Relaxed structures: BeV on amorphous SiO2

The learned potential PET-MAD made the oxide and the electrode by melting and quenching. DFT then relaxed the atoms toward forces of 0.1 eV/Å.

A periodic stack of oxide and electrode (Be56O68Si34V55), relaxed in r2SCAN:
213
Lattice="10.5 0 0 0 10.5 0 0 0 25.9097" pbc="T T T"
O 1.924 3.38 0.015
O 6.514 8.099 0.077
O 9.069 8.871 0.087
Si 2.333 7.488 0.161
O 1.963 5.921 0.414
Si 5.095 8.836 0.416
O 8.515 3.35 0.514
Si 3.119 2.779 0.897
Si 7.91 8.092 0.893
O 6.615 1.588 1.087
O 8.478 6.575 1.205
O 1.89 8.444 1.386
Si 7.992 2.249 1.627
O 2.551 1.493 1.687
O 9.066 1.051 1.923
O 3.673 3.817 2.018
O 4.995 9.034 2.031
O 7.554 8.661 2.384
Si 8.784 6.165 2.721
Si 1.705 8.912 2.93
O 0.173 9.528 2.906
O 7.667 2.879 3.12
O 9.666 4.808 3.143
Si 9.944 0.452 3.156
Si 2.179 1.285 3.244
Si 6.151 9.083 3.154
O 0.602 1.527 3.491
O 2.553 10.214 3.499
Si 3.824 3.718 3.627
O 7.444 6.064 3.649
O 9.857 7.104 3.578
O 6.521 0.086 3.693
O 2.205 7.632 3.807
O 5.258 3.123 4.048
O 2.849 2.482 4.139
O 3.635 5.224 4.192
Si 10.279 5.726 4.389
O 5.683 8.252 4.447
O 9.064 0.384 4.53
Si 6.786 3.019 4.469
Si 2.607 6.369 4.773
O 1.243 5.459 4.869
Si 7.513 0.244 4.968
Si 7.596 5.778 5.255
O 7.06 4.267 5.456
O 7.088 1.753 5.56
O 9.227 5.697 5.673
O 7.32 9.534 5.986
Si 6.096 8.335 6.101
O 3.025 6.876 6.212
O 6.977 6.897 6.183
V 0.008 1.04 6.874
V 1.732 1.683 6.92
Be 7.381 1.792 7.389
Be 2.388 6.718 7.576
V 9.515 6.095 7.829
V 1.487 9.27 7.761
V 5.397 3.392 8.034
V 4.631 8.74 8.228
Be 0.087 3.036 8.253
V 3.625 3.822 8.456
Be 1.175 4.935 8.522
Be 7.014 10.152 8.51
Be 8.185 3.469 8.623
V 9.894 9.372 8.673
Be 3.958 1.383 8.847
V 8.994 1.2 9.047
V 1.239 1.006 9.127
Be 5.201 5.812 9.132
V 0.514 7.15 9.139
Be 7.676 5.523 9.208
Be 2.767 7.967 9.324
Be 3.083 10.028 9.297
Be 9.853 4.527 9.565
Be 6.423 7.909 9.612
Be 2.756 5.847 9.737
Be 8.549 7.515 9.684
V 6.662 1.69 9.838
Be 6.26 4.061 10.06
Be 1.312 9.298 10.186
V 5.235 9.972 10.239
V 2.125 3.342 10.27
Be 4.549 2.712 10.404
V 7.953 9.729 10.614
Be 0.854 5.376 10.697
V 10.47 2.478 10.77
Be 8.185 3.936 10.833
Be 4.294 4.749 10.795
Be 10.305 0.071 10.905
Be 9.216 6.023 10.914
V 4.446 7.274 10.914
Be 10.062 8.418 11.035
V 2.554 0.974 11.158
V 6.637 6.091 11.246
Be 1.966 7.327 11.165
Be 3.138 9.189 11.302
V 8.511 1.713 11.828
Be 6.255 8.413 11.803
Be 4.841 1.302 11.86
V 10.065 4.29 12.318
V 6.782 0.262 12.432
V 6.363 3.421 12.419
V 2.317 5.14 12.475
V 8.413 7.686 12.512
Be 1.474 2.816 12.626
Be 0.716 0.863 12.687
Be 4.673 5.3 12.7
V 0.331 6.636 12.716
V 3.78 3.196 12.834
V 1.256 9.098 12.78
Be 8.056 5.373 12.93
V 9.235 10.11 13.036
V 4.64 9.599 13.082
V 3.38 7.409 13.215
V 2.961 0.891 13.537
Be 10.057 2.184 13.596
V 6.041 6.749 13.565
Be 6.937 8.837 13.782
Be 7.823 1.491 14.125
Be 8.652 3.638 14.147
V 5.427 1.813 14.156
Be 9.899 8.262 14.323
Be 2.765 9.306 14.552
Be 5.371 4.238 14.69
V 0.494 4.23 14.807
V 3.194 5.378 14.757
V 9.566 5.967 14.85
Be 6.163 10.215 14.919
V 1.56 2.293 15.014
Be 7.352 5.172 15.003
V 1.519 7.295 15.035
V 0.592 10.223 15.057
Be 3.753 3.024 15.325
Be 7.097 3.098 15.39
V 4.762 8.296 15.449
V 8.497 9.886 15.648
V 7.469 7.56 15.694
V 4.1 0.431 15.833
V 9.362 1.769 15.785
Be 5.421 6.058 15.851
Be 6.969 1.147 16.155
Be 9.994 7.944 16.392
Be 2.452 9.098 16.523
V 8.934 4.016 16.604
Be 2.156 4.177 16.627
Be 1.927 0.63 16.71
Be 0.618 5.795 16.787
V 3.238 6.553 16.83
Be 6.649 4.69 16.936
V 5.356 2.676 16.984
Be 3.006 2.305 17.134
V 8.488 6.161 17.149
V 0.45 2.329 17.195
V 6.149 9.619 17.188
V 4.392 4.394 17.508
V 10.469 9.99 17.616
Be 4.052 8.608 17.698
Be 8.303 8.655 17.776
V 5.921 7.203 17.923
Be 3.61 0.348 18.009
V 8.648 0.697 17.964
Be 1.602 7.964 18.114
O 1.006 8.786 19.26
O 3.38 0.01 19.516
Si 4.593 9.262 19.721
O 7.979 0.595 19.839
O 5.745 6.754 19.785
O 4.597 4.446 19.913
Si 8.315 9.29 19.905
O 2.988 2.396 20.34
O 5.719 10.322 20.296
O 5.779 2.325 20.58
Si 2.785 0.866 20.777
Si 6.689 1.006 20.77
Si 4.373 3.102 20.826
Si 5.262 5.684 20.838
Si 0.687 9.291 20.76
O 9.614 9.419 20.892
O 1.313 0.297 21.038
O 7.339 8.606 21.089
O 4.034 8.667 21.169
O 6.439 5.03 21.84
O 4.034 5.998 21.916
O 3.798 0.632 22.027
O 1.173 8.367 22.025
O 7.422 1.095 22.22
O 4.062 3.468 22.375
Si 4.187 9.606 22.497
Si 7.01 8.529 22.66
O 5.708 9.479 23.045
Si 3.835 4.898 23.121
O 6.557 7.108 23.228
Si 6.53 5.525 23.425
O 8.374 8.833 23.458
Si 1.481 8.82 23.552
O 3.018 9.346 23.588
Si 7.767 1.604 23.71
O 8.756 2.887 23.768
O 2.404 4.97 23.882
O 5.11 5.101 24.128
O 0.278 9.799 24.079
O 6.338 1.886 24.405
O 7.758 5.092 24.409
Si 9.235 9.618 24.551
O 8.535 0.557 24.671
O 1.493 7.682 24.694
Si 8.877 4.017 24.938
O 10.381 4.675 24.976
Si 1.499 4.777 25.239
Si 5.602 1.376 25.744
O 5.113 10.328 25.689
O 3.908 7.852 25.84
O 4.314 2.325 25.85

A periodic stack of oxide and electrode (Be56O68Si34V55), relaxed in r2SCAN:
213
Lattice="10.5 0 0 0 10.5 0 0 0 27.1234" pbc="T T T"
O 1.488 6.46 0.091
O 3.022 4.386 0.588
O 5.694 9.424 0.768
Si 7.097 8.651 0.882
O 10.312 8.251 1.113
Si 4.656 0.084 1.19
O 8.214 9.751 1.24
Si 0.756 6.978 1.449
O 10.448 0.411 1.771
O 2.046 2.167 1.799
O 3.369 9.76 1.779
Si 9.654 9.507 1.914
Si 2.802 3.614 2.013
O 6.965 7.496 2.046
O 10.407 5.748 2.119
O 5.307 1.155 2.226
O 1.846 7.609 2.485
Si 0.703 1.613 2.552
O 4.403 7.446 2.674
O 10.309 2.976 2.785
O 4.189 3.376 2.784
Si 3.156 8.487 2.766
O 1.898 4.481 3.046
Si 0.275 4.521 3.156
Si 5.879 7.81 3.203
O 9.414 9.05 3.449
Si 4.949 2.129 3.483
O 6 9.433 3.573
O 1.146 0.828 3.926
O 3.106 9.115 4.265
O 6.114 2.79 4.389
O 3.986 1.23 4.466
O 10.215 4.884 4.615
O 6.134 7.425 4.788
Si 9.203 8.738 5.019
Si 6.278 9.049 5.164
Si 3.678 10.318 5.173
O 9.172 7.157 5.312
Si 0.821 0.413 5.448
O 7.682 4.815 5.354
Si 9.12 5.547 5.629
O 7.798 9.389 5.577
Si 6.998 3.343 5.662
O 10.441 9.557 5.72
O 8.228 2.297 5.786
O 5.05 9.819 5.947
O 0.128 1.674 6.099
O 2.335 0.09 6.179
Si 9.24 1.847 7.026
O 6.141 3.406 7.065
O 9.537 5.355 7.191
Be 2.164 9.748 7.876
V 2.813 1.687 8.146
V 4.431 3.741 8.243
Be 2.08 4.044 8.333
V 2.346 6.378 8.301
Be 4.837 10.236 8.348
Be 9.447 4.259 8.376
Be 6.846 3.012 8.508
Be 3.731 8.357 8.463
V 10.413 6.599 8.61
V 9.847 9.789 8.622
Be 6.998 0.331 8.723
Be 0.537 2.664 9.008
Be 4.63 6.219 8.951
V 8.948 1.719 9.24
Be 1.509 8.393 9.343
Be 8.456 7.938 9.396
Be 4.785 1.705 9.469
V 7.124 5.895 9.506
V 5.96 8.283 9.465
V 0.775 0.262 9.822
Be 0.821 4.63 9.944
V 3.266 10.294 9.997
Be 3.106 5.081 10.086
V 2.57 2.58 10.192
Be 3.446 7.479 10.319
Be 8.003 9.885 10.287
V 5.249 3.972 10.46
V 6.947 1.81 10.612
V 8.543 3.75 10.583
Be 1.411 6.596 10.622
V 9.479 6.049 10.73
V 5.621 10.246 10.722
Be 5.278 6.464 10.963
V 10.121 8.601 11.055
Be 9.189 0.678 11.357
V 0.151 2.534 11.476
V 7.313 7.861 11.483
Be 1.882 0.682 11.745
V 7.096 5.217 11.849
V 1.957 8.801 11.792
Be 3.293 3.905 11.913
V 4.596 1.809 11.994
V 4.809 8.428 12.181
V 3.224 6.16 12.363
Be 3.583 10.307 12.397
Be 6.549 3.056 12.487
V 0.981 4.551 12.567
Be 0.729 6.861 12.602
V 7.06 0.439 12.67
Be 2.241 2.348 12.691
Be 9.163 4.713 12.753
Be 8.835 9.371 12.903
V 0.032 0.415 13.184
V 8.673 2.435 13.153
V 8.666 7.016 13.182
Be 4.95 4.168 13.284
V 5.866 6.613 13.362
Be 0.35 8.582 13.66
V 3.097 8.116 13.899
Be 7.032 8.766 13.947
Be 2.78 3.989 14.048
V 5.122 10.348 14.162
Be 3.601 2.046 14.33
V 0.77 2.305 14.375
V 7.195 4.797 14.367
Be 1.853 6.111 14.356
V 2.349 10.441 14.401
V 5.973 2.186 14.548
Be 3.981 5.646 14.491
Be 9.562 4.03 14.616
V 8.289 0.701 14.812
V 10.011 6.372 14.874
Be 5.283 7.976 15.105
V 9.138 8.982 15.406
Be 7.89 3.019 15.573
Be 0.326 0.198 15.743
V 7.565 7.119 15.7
V 1.037 4.333 15.768
Be 5.531 5.955 15.82
V 1.405 8.322 15.909
Be 4.214 0.991 16.068
V 4.509 3.639 16.105
Be 3.905 9.165 16.066
V 9.807 2.323 16.34
V 6.571 9.73 16.28
V 3.35 6.698 16.404
V 2.068 2.152 16.483
V 9.236 4.889 16.751
V 6.456 1.689 16.935
V 6.859 4.553 17.039
Be 9.708 7.35 17.052
Be 1.032 6.191 17.163
V 2.267 10.408 17.224
Be 8.599 0.298 17.328
Be 2.686 4.517 17.418
V 5.679 7.727 17.504
Be 10.444 9.405 17.539
Be 8.134 8.608 17.625
Be 4.695 5.339 17.84
Be 4.637 10.246 17.808
Be 0.265 1.031 17.95
Be 0.504 3.506 18.041
Be 7.903 6.518 17.977
V 2.846 8.158 17.978
V 3.527 2.05 18.147
V 8.181 2.859 18.157
Be 5.622 3.328 18.622
Be 6.703 9.871 18.721
Be 6.038 1.298 19.161
Be 6.49 5.351 19.192
O 0.55 3.644 19.729
O 6.394 0.076 20.224
O 2.937 2.618 20.212
Si 4.609 2.799 20.545
Si 1.415 2.53 20.707
O 6.533 5.761 20.789
O 0.783 1.056 20.852
O 0.452 8.725 20.899
Si 0.176 4.571 21.094
O 9.067 4.523 21.301
O 0.675 6.095 21.302
O 4.727 1.522 21.587
Si 7.993 5.689 21.646
O 8.786 7.089 21.58
Si 5.701 0.252 21.697
O 4.794 3.974 21.704
Si 10.385 7.453 21.744
Si 0.687 10.159 21.686
O 1.073 3.529 21.98
Si 5.64 5.215 22.189
O 4.738 9.533 22.236
O 2.08 10.03 22.502
O 9.834 10.214 22.619
O 6.798 0.595 22.871
O 7.112 5.21 22.958
O 4.607 6.074 23.044
Si 3.438 9.541 23.233
O 0.03 7.862 23.337
Si 9.61 9.132 23.841
O 3.207 8.057 23.85
O 0.384 2.069 24.106
O 8.143 8.466 24.08
Si 4.218 6.912 24.377
Si 6.806 0.933 24.464
O 3.727 10.49 24.497
O 5.619 7.594 24.838
O 8.275 1.534 24.888
O 5.525 1.86 24.9
Si 9.866 1.221 25.121
O 10.021 10.076 25.115
Si 6.924 8.488 25.165
O 2.826 2.264 25.321
O 6.548 10.054 25.283
Si 4.086 1.252 25.427
Si 1.265 2.692 25.382
O 3.485 5.986 25.518
O 1.362 4.297 25.659
O 0.185 1.907 26.407
Si 2.364 5.287 26.507
O 7.452 7.953 26.596
O 4.207 0.863 26.981

A periodic stack of oxide and electrode (Be56O68Si34V55), relaxed in r2SCAN:
213
Lattice="10.5 0 0 0 10.5 0 0 0 27.5286" pbc="T T T"
O 4.149 2.35 -0.001
O 3.543 6.818 0.014
Si 3.023 5.336 0.316
O 0.71 1.997 0.602
Si 1.712 9.497 0.694
O 1.472 5.464 0.81
Si 0.447 6.73 0.791
O 1.288 8.041 1.196
O 6.593 8.713 1.196
O 3.915 4.528 1.42
Si 4.032 2.901 1.541
O 9.718 6.68 1.834
O 1.739 0.015 1.947
Si 1.32 1.584 2.061
O 2.672 2.433 2.293
O 5.292 2.323 2.364
O 7.206 0.43 2.59
Si 6.932 9.307 2.652
O 0.209 1.843 3.218
O 8.269 8.514 3.199
Si 6.383 1.631 3.343
Si 9.378 7.308 3.29
O 5.543 9.124 3.522
O 7.245 2.861 3.964
O 0.308 7.684 4.019
O 8.782 6.075 4.146
O 3.285 0.268 4.443
O 5.747 0.882 4.648
Si 4.777 10.064 4.631
Si 10.487 2.387 4.744
O 0.005 4.017 4.694
O 4.695 4.847 5.111
O 2.343 6.028 5.128
Si 9.547 5.209 5.28
Si 1.126 7.142 5.339
O 9.054 2.026 5.509
Si 7.72 3.038 5.522
O 1.232 1.748 5.558
Si 2.72 1.137 5.725
O 3.75 2.379 5.93
O 8.323 4.46 6.03
Si 3.66 5.759 6.044
O 1.821 8.42 6.02
O 4.571 9.18 5.955
O 10.486 6.239 6.129
Si 4.789 3.566 6.174
O 6.304 3.009 6.397
Si 3.214 8.849 6.895
O 2.752 0.12 6.998
O 3.815 7.072 6.968
O 3.966 4.567 7.277
Be 9.516 1.307 8.576
V 2.893 7.245 8.903
V 2.538 10.234 9.04
Be 8.115 10.193 8.962
V 3.728 5.189 9.207
Be 2.523 2.847 9.348
V 0.368 9.692 9.319
V 1.056 4.862 9.384
Be 6.355 8.791 9.503
V 7.668 4.047 9.702
Be 0.929 1.495 9.751
V 7.422 2.166 9.827
Be 9.817 3.017 9.768
Be 0.506 7.256 9.816
V 7.388 6.632 10.027
Be 4.637 3.226 10.334
V 8.702 8.228 10.252
Be 2.03 8.469 10.576
V 9.379 0.707 10.721
Be 5.787 5.215 10.668
V 4.396 7.258 10.727
V 9.83 5.375 10.752
Be 7.051 10.315 10.816
Be 2.717 4.021 10.897
V 4.335 9.726 10.851
V 3.064 1.406 10.998
Be 5.531 1.345 11.178
V 1.839 6.12 11.403
Be 8.87 3.136 11.612
V 0.89 3.045 11.652
V 1.254 10.398 11.661
Be 4.154 5.054 11.808
V 6.457 8.248 11.876
Be 7.818 4.958 11.972
Be 7.649 1.426 12.213
V 6.13 3.396 12.24
Be 8.459 6.886 12.17
V 0.172 7.889 12.329
Be 3.603 3.167 12.541
Be 2.574 8.377 12.466
V 8.595 9.394 12.566
Be 10.03 1.381 12.914
Be 3.637 6.617 12.943
Be 3.374 10.311 12.872
Be 4.447 1.495 12.994
V 6.008 6.333 12.996
V 6.059 10.357 13.029
V 10.057 5.367 13.246
Be 4.425 8.588 13.426
V 2.146 4.554 13.537
V 1.953 1.535 13.611
Be 0.042 9.983 13.761
V 8.494 2.984 13.974
Be 0.279 3.172 13.992
Be 8.323 0.658 14.134
V 4.73 4.752 14.144
Be 8.451 7.363 14.142
V 1.79 6.831 14.273
V 6.145 2.345 14.393
V 7.501 4.978 14.374
V 6.421 8.511 14.744
V 2.19 9.403 14.704
V 4.319 0.373 15.035
V 3.722 2.836 15.027
Be 4.181 7.084 15.021
V 0.072 8.001 15.201
Be 6.652 0.23 15.279
Be 0.741 5.042 15.33
V 10.416 1.092 15.439
Be 9.366 5.934 15.548
Be 1.485 3.046 15.633
Be 6.105 6.266 15.57
V 8.755 9.479 15.756
Be 2.229 1.158 16.013
Be 7.32 3.363 16.015
V 9.556 3.594 16.135
Be 8.145 1.484 16.219
V 2.942 5.166 16.329
V 4.455 9.123 16.391
Be 2.499 7.645 16.497
V 5.332 4.216 16.75
V 7.947 7.573 16.657
V 5.688 1.805 16.85
V 1.358 9.718 17.108
Be 0.993 4.106 17.249
V 7.745 5.342 17.313
V 0.519 6.431 17.277
V 6.641 10.037 17.394
V 3.107 2.978 17.517
V 5.172 7.104 17.469
V 0.408 1.854 17.606
V 3.678 0.391 17.748
Be 9.919 8.548 17.716
Be 9.121 0.266 17.935
V 7.722 3.141 18.193
Be 2.843 6.649 18.308
Be 9.809 4.528 18.402
Be 3.244 8.619 18.387
Be 3.976 4.963 18.635
Be 1.799 5.029 18.772
Be 9.165 6.865 18.807
Be 8.109 8.839 18.816
Be 5.998 5.218 18.944
Be 5.828 1.109 19.041
Be 5.227 3.16 19.024
Be 7.031 7.02 19.145
V 5.561 9.005 19.078
Be 0.557 10.32 19.22
V 1.063 7.897 19.253
Be 8.037 5.124 19.577
Be 4.575 6.832 19.613
Si 9.199 2.127 19.864
O 5.838 2.17 20.205
O 0.809 9.686 20.57
O 0.01 2.64 20.765
O 8.243 1.491 21.11
O 0.802 7.339 21.372
Si 6.678 1.595 21.489
O 6.031 0.096 21.731
O 1.408 4.702 21.72
Si 0.61 8.914 21.945
Si 0.426 3.419 22.082
Si 1.433 6.179 22.373
O 9.644 9.17 22.548
O 2.888 6.734 22.833
O 6.451 2.447 22.863
O 9.669 4.061 22.939
O 4.464 8.848 23.047
O 1.201 2.423 23.114
O 1.791 9.093 23.053
Si 5.747 9.816 23.136
O 7.084 8.946 23.449
Si 3.073 8.198 23.549
O 0.47 6.192 23.679
Si 8.649 9.208 23.819
O 5.435 0.485 24.236
Si 10.093 4.943 24.25
Si 5.999 2.022 24.367
O 8.724 0.153 24.533
Si 1.2 2.553 24.73
O 9.174 8.11 24.855
O 4.994 3.095 25.026
O 0.596 4.013 25.126
O 8.878 5.527 25.134
O 3.048 8.038 25.158
O 2.655 2.257 25.319
O 0.3 1.464 25.468
O 7.185 1.967 25.464
Si 8.009 0.66 25.903
Si 8.992 6.946 25.936
Si 3.792 3.063 26.103
O 3.215 4.532 26.445
O 5.314 8.259 26.405
O 7.173 9.923 26.474
Si 3.741 8.122 26.621
O 10.323 6.859 26.841
O 7.693 7.287 26.826
Si 0.05 1.047 26.996
O 8.954 1.089 27.135
Si 6.713 8.542 27.132
O 0.59 10.036 27.187
O 3.135 9.38 27.452

A periodic stack of oxide and electrode (Be56O68Si34V55), relaxed in r2SCAN:
213
Lattice="10.5 0 0 0 10.5 0 0 0 26.5891" pbc="T T T"
Si 1.224 2.272 0.08
O 3.092 8.664 0.354
Si 7.147 3.906 0.452
O 5.845 4.868 0.479
O 10.292 2.671 0.761
Si 4.343 5.318 0.898
O 6.845 2.521 1.248
O 8.418 4.557 1.211
O 2.291 2.144 1.263
O 8.587 9.294 1.347
O 0.469 5.09 1.495
Si 9.839 3.94 1.656
O 4.274 6.711 1.739
Si 3.175 7.9 1.791
O 3.744 4.211 1.908
O 1.717 7.313 2.133
O 4.628 1.759 2.337
Si 3.327 2.722 2.342
Si 0.529 6.337 2.526
O 9.588 7.09 2.469
Si 6.15 2.174 2.658
Si 9.053 8.591 2.707
O 3.547 8.95 2.941
O 9.765 3.604 3.261
O 6.99 1.023 3.463
O 10.286 9.295 3.482
O 7.722 8.717 3.648
O 6.113 3.474 3.663
O 2.684 2.786 3.829
O 0.716 5.677 4.012
O 7.054 6.212 3.971
O 0.717 1.112 4.076
Si 6.793 7.736 4.485
Si 4.002 9.186 4.461
O 4.534 0.206 4.578
Si 10.344 4.415 4.551
O 5.292 8.193 4.729
Si 10.443 10.346 4.689
Si 1.674 2.13 4.906
Si 7.604 0.986 4.971
O 8.965 0.248 5.131
Si 6.294 3.327 5.275
O 9.114 5.044 5.422
Si 7.659 5.702 5.417
O 7.693 2.516 5.483
O 0.734 3.393 5.475
O 2.819 9.05 5.542
O 5.074 2.42 5.827
Si 5.039 0.806 5.989
O 2.345 1.215 6.048
O 6.496 4.748 6.005
O 7.584 7.307 5.97
O 6.613 0.243 6.075
O 0.535 9.864 6.125
Si 2.146 10.115 6.72
O 4.262 0.021 7.156
Be 7.988 7.909 7.437
Be 7.149 10.134 7.922
V 9.911 10.028 8.078
V 0.409 3.705 8.242
Be 4.694 9.332 8.165
V 3.981 5.462 8.337
V 3.065 7.049 8.507
V 9.704 2.4 8.701
Be 6.464 1.68 8.831
Be 5.136 3.249 8.75
V 3.988 1.091 8.91
Be 2.318 9.504 8.943
Be 2.741 3.308 8.965
Be 8.142 6.118 8.967
V 5.923 7.421 8.986
V 0.021 8.699 9.144
Be 0.393 6.096 9.218
V 1.414 1.284 9.409
Be 8.18 0.758 9.641
Be 5.985 5.063 9.566
V 7.874 8.585 9.563
V 7.59 3.397 10.007
Be 2.202 5.215 9.972
Be 4.106 8.611 10.014
V 6.011 10.298 10.033
V 9.375 4.564 10.401
Be 9.367 6.971 10.44
Be 4.22 4.018 10.452
Be 10.021 0.19 10.59
Be 1.007 3.345 10.592
Be 5.257 2.042 10.671
V 1.896 7.645 10.657
Be 3.076 2.332 10.759
V 4.394 6.343 10.779
Be 1.351 9.884 10.891
V 3.55 0.133 11.09
Be 9.583 2.19 11.086
V 7.168 6.318 11.158
Be 5.858 8.285 11.271
Be 10.271 8.428 11.52
Be 7.117 1.503 11.596
V 8.161 9.619 11.701
V 0.478 5.808 11.779
V 6.095 4.231 11.973
V 1.427 1.465 12.19
V 2.513 4.13 12.219
Be 3.841 8.346 12.201
Be 8.228 3.176 12.375
Be 2.698 6.431 12.454
V 5.404 10.392 12.528
Be 8.839 5.099 12.643
Be 8.931 7.227 12.648
Be 0.073 10.049 12.59
V 4.394 2.438 12.868
Be 2.158 9.504 12.855
V 0.085 3.509 13.06
Be 6.923 8.232 13.056
V 9.088 1.153 13.229
V 5.23 6.567 13.235
Be 3.3 0.519 13.745
Be 7.368 5.896 13.678
V 0.683 7.828 13.668
Be 6.734 2.094 13.781
Be 7.145 10.249 13.852
Be 1.456 5.461 14.034
V 3.785 4.721 14.103
V 9.122 9.097 14.201
Be 6.034 4.131 14.363
V 3.136 7.35 14.429
V 0.906 0.499 14.52
V 2.209 2.786 14.541
V 8.438 3.745 14.714
V 9.596 6.079 14.732
V 4.903 8.985 14.843
Be 6.976 7.559 14.959
Be 10.268 2.372 15.139
Be 2.315 9.297 15.18
Be 4.58 2.717 15.271
V 8.268 1.023 15.438
V 5.676 0.681 15.556
Be 4.947 6.596 15.623
Be 7.278 9.413 15.806
Be 0.158 9.061 15.919
V 1.269 7.042 16.023
V 3.227 0.862 16.089
V 0.743 4.392 16.13
V 6.981 5.577 16.076
Be 3.126 5.644 16.15
Be 4.939 4.461 16.254
V 6.913 3.035 16.412
Be 10.155 0.505 16.518
Be 1.152 1.933 16.699
V 8.784 7.441 16.666
V 3.447 7.975 16.945
Be 8.948 4.636 17.039
Be 9.4 2.488 17.113
V 2.98 3.418 17.115
V 6.119 8.016 17.159
V 1.623 10.065 17.419
V 7.316 0.695 17.521
Be 4.654 10.127 17.518
V 5.003 2.161 17.593
V 8.871 9.326 17.564
Be 10.393 5.986 17.748
V 4.979 5.976 17.922
Be 2.18 5.819 17.968
Be 0.456 8.05 17.959
V 0.671 3.671 18.274
Be 7.449 5.907 18.34
V 2.461 1.371 18.683
V 0.196 0.936 18.807
Si 3.231 4.112 19.372
O 6.375 5.597 19.414
O 1.179 1.517 20.435
O 1.877 4.048 20.459
O 4.536 4.01 20.472
Si 6.04 4.576 20.632
O 7.176 3.378 20.67
O 9.87 3.404 21.05
Si 0.956 2.94 21.2
O 8.644 1.147 21.439
O 10.04 9.277 21.419
Si 8.431 2.781 21.504
O 8.179 7.115 21.756
O 6.114 5.459 22.003
Si 9.393 0.024 22.328
Si 9.24 8.17 22.357
O 1.269 2.89 22.795
Si 7.089 6.455 22.794
O 8.088 3.094 23.049
O 8.461 9.428 23.145
O 10.391 0.665 23.447
O 10.17 7.316 23.377
O 6.384 7.713 23.525
O 2.061 5.107 23.825
O 7.846 5.604 23.943
Si 1.08 3.843 24.078
Si 8.414 4.122 24.238
O 10.024 4.217 24.344
O 3.025 7.435 24.522
O 4.662 9.48 24.699
O 0.822 9.089 24.845
Si 0.204 0.073 24.938
Si 0.047 7.664 24.918
Si 6.019 8.528 24.862
Si 2.383 6.065 25.074
O 1.619 3.316 25.51
O 7.648 3.569 25.546
O 0.93 6.536 25.649
Si 3.858 8.343 25.558
O 7.09 9.354 25.699
O 9.332 0.054 25.784
O 1.225 0.894 25.847
O 9.229 7.875 25.83
O 5.25 7.504 25.894
O 3.341 5.437 26.213
Si 8.552 9.263 26.327
